Relaxed structures: P21/c TaON(11-1) on P21/c HfO2(11-1)

1 cell of TaON(11-1) on 1 of HfO2(11-1), with [101] along [101]; the film is strained by +2.8% and +2.2% in the plane and −1.9% along its normal. The learned potential PET-MAD placed the film on the substrate, for up to three pairs of terminations. DFT then relaxed up to 6 Å on each side of the interface, with the rest of the substrate held and the rest of the film rigid, and the same atoms of each slab alone.

The interface (24 Hf, 24 N, 72 O and 24 Ta atoms), relaxed in r2SCAN+rVV10:
144
Lattice="6.7011 0 0 3.2166 6.506 0 0 0 50.4" pbc="T T F"
O 4.355 2.137 7.123
O 1.394 1.304 7.569
O 6.086 4.485 7.668
Hf 6.097 2.254 8.018
O 5.948 0.157 8.073
O 3.078 4.288 8.231
Hf 4.458 5.872 8.292
Hf 2.988 2.244 8.554
Hf 7.857 5.16 8.579
O 3.2 0.106 9.077
O 7.709 3.191 9.281
O 4.912 2.403 9.613
O 4.22 6.134 10.254
O 8.156 5.437 10.636
O 2.738 2.02 10.854
Hf 6.169 6.36 11.178
O 5.993 4.32 11.333
Hf 7.93 3.392 11.417
Hf 4.686 2.76 11.607
O 6.627 1.845 11.72
Hf 9.644 6.339 11.884
O 3.189 4.167 12.182
O 4.452 0.744 12.391
O 4.879 6.458 12.761
O 7.72 3.814 13.431
O 4.93 3.023 13.801
O 9.41 6.116 14.01
Hf 2.956 3.932 14.319
O 2.761 1.908 14.46
Hf 4.698 1.02 14.579
Hf 1.467 0.35 14.751
O 6.621 5.967 14.87
Hf 6.426 3.943 15.011
O 6.673 1.759 15.32
O 4.452 4.853 15.529
O 8.363 4.062 15.9
O 4.503 1.417 16.569
O 1.714 0.626 16.939
O 6.194 3.72 17.148
Hf 6.441 1.535 17.458
O 9.462 6.017 17.598
Hf 4.698 5.129 17.718
Hf 8.168 4.459 17.889
O 3.404 3.57 18.009
Hf 3.209 1.546 18.149
O 6.673 5.868 18.459
O 1.235 2.456 18.667
O 5.147 1.665 19.038
O 4.503 5.526 19.707
O 8.418 4.731 20.087
O 2.977 1.325 20.29
Hf 6.438 5.642 20.603
O 6.247 3.618 20.753
Hf 1.483 2.73 20.87
Hf 4.955 2.056 21.028
O 6.887 1.17 21.145
Hf 3.214 5.658 21.293
O 3.464 3.469 21.61
O 4.715 0.059 21.814
O 5.146 5.775 22.176
O 8.003 3.072 22.87
O 5.197 2.318 23.236
O 2.978 5.432 23.433
Hf 3.224 3.23 23.734
O 3.025 1.217 23.928
Hf 4.95 0.313 24.012
O 6.881 5.26 24.241
Hf 4.949 6.151 24.189
Hf 6.672 3.254 24.457
O 6.938 1.05 24.787
O 4.703 4.149 24.966
O 1.947 3.447 25.335
O 4.792 0.682 26.017
N 5.185 6.387 26.393
N 6.451 2.998 26.59
Ta 6.79 0.827 26.839
O 3.031 5.31 27.017
Ta 5.051 4.43 27.097
O 3.691 2.843 27.307
Ta 8.353 3.711 27.271
Ta 3.41 0.824 27.518
N 6.977 5.167 27.799
N 1.516 1.758 27.987
O 5.481 0.982 28.358
O 4.8 4.712 29.013
N 2.016 3.985 29.379
N 3.279 0.598 29.557
Ta 6.843 4.909 29.819
Ta 1.872 2.022 30.077
O 6.545 2.901 30.05
O 0.517 0.424 30.32
Ta 5.189 1.317 30.289
Ta 3.431 4.935 30.546
N 3.784 2.746 30.8
N 8.253 5.861 30.988
O 5.474 5.113 31.346
O 1.601 2.318 32.017
N 5.527 1.578 32.373
N 3.289 4.68 32.569
Ta 3.642 2.501 32.823
O 3.353 0.492 33.049
Ta 8.591 6.121 33.084
O 7.231 4.525 33.32
Ta 5.209 5.401 33.287
Ta 6.943 2.515 33.548
N 0.595 0.338 33.801
N 5.058 3.439 33.997
O 2.281 2.698 34.353
O 8.326 6.41 35.024
N 5.551 5.669 35.38
N 6.797 2.266 35.576
Ta 0.449 0.086 35.829
Ta 5.399 3.707 36.09
O 3.377 4.584 36.056
O 4.038 2.111 36.327
Ta 2.016 2.987 36.293
Ta 3.751 0.101 36.555
N 7.32 4.429 36.808
N 1.865 1.025 37.004
O 5.79 0.284 37.359
O 5.134 3.996 38.03
N 2.34 3.255 38.381
N 6.817 6.363 38.579
Ta 7.176 4.168 38.818
O 6.828 2.193 38.974
Ta 2.188 1.276 39.079
Ta 5.487 0.639 39.315
O 4.08 6.208 39.333
Ta 3.772 4.177 39.545
N 4.076 2.027 39.85
N 8.61 5.116 39.994
O 5.849 4.432 40.402
O 1.745 1.723 40.937
N 5.859 0.841 41.329
N 3.659 3.971 41.567
Ta 4.032 1.891 41.987
Ta 8.952 5.413 41.988
O 6.934 6.34 42.215
Ta 5.596 4.694 42.288
Ta 7.429 1.602 42.547
O 7.63 4.086 42.602
N 5.575 2.763 42.947
N 4.061 6.133 42.928
O 2.519 1.92 43.267

The strained slab of P21/c TaON(11-1) alone (24 N, 24 O and 24 Ta atoms), relaxed in r2SCAN+rVV10:
72
Lattice="6.7011 0 0 3.2166 6.506 0 0 0 30.24" pbc="T T F"
O 4.859 0.686 6.529
N 6.559 2.98 6.899
N 5.027 6.354 6.855
O 2.981 5.017 7.189
Ta 6.664 1.011 7.255
Ta 4.995 4.433 7.527
O 3.676 2.782 7.629
Ta 3.383 0.705 7.828
Ta 8.374 3.703 7.831
N 6.937 5.142 8.232
N 1.53 1.752 8.468
O 5.599 0.91 8.856
O 4.751 4.693 9.413
N 1.992 3.993 9.805
N 3.3 0.572 9.969
Ta 6.818 4.927 10.257
Ta 1.884 1.964 10.482
O 6.521 2.901 10.476
Ta 5.187 1.323 10.733
O 0.54 0.405 10.816
Ta 3.417 4.936 10.996
N 3.773 2.745 11.225
N 8.247 5.846 11.428
O 5.461 5.107 11.778
O 1.588 2.313 12.449
N 5.514 1.572 12.805
N 3.276 4.674 13.001
Ta 3.629 2.495 13.254
O 3.34 0.486 13.481
Ta 8.579 6.115 13.515
Ta 5.196 5.396 13.718
O 7.218 4.519 13.752
Ta 6.93 2.509 13.98
N 0.582 0.332 14.233
N 5.045 3.433 14.429
O 2.268 2.693 14.784
O 8.313 6.404 15.455
N 5.538 5.664 15.811
N 6.784 2.26 16.008
Ta 0.436 0.081 16.261
Ta 5.386 3.701 16.522
O 3.364 4.578 16.488
Ta 2.003 2.981 16.725
O 4.025 2.105 16.759
Ta 3.738 0.095 16.987
N 7.307 4.423 17.239
N 1.852 1.019 17.436
O 5.777 0.278 17.791
O 5.121 3.99 18.462
N 2.327 3.249 18.813
N 6.804 6.357 19.011
Ta 7.163 4.162 19.249
O 6.815 2.187 19.406
Ta 2.175 1.27 19.511
Ta 5.474 0.634 19.747
O 4.067 6.202 19.765
Ta 3.759 4.171 19.976
N 4.063 2.021 20.282
N 8.597 5.111 20.426
O 5.836 4.426 20.834
O 1.732 1.718 21.369
N 5.846 0.835 21.761
N 3.646 3.965 21.999
Ta 4.019 1.885 22.419
Ta 8.939 5.407 22.42
O 6.921 6.334 22.647
Ta 5.583 4.688 22.719
Ta 7.416 1.596 22.978
O 7.617 4.081 23.034
N 5.562 2.757 23.379
N 4.048 6.127 23.36
O 2.506 1.914 23.699
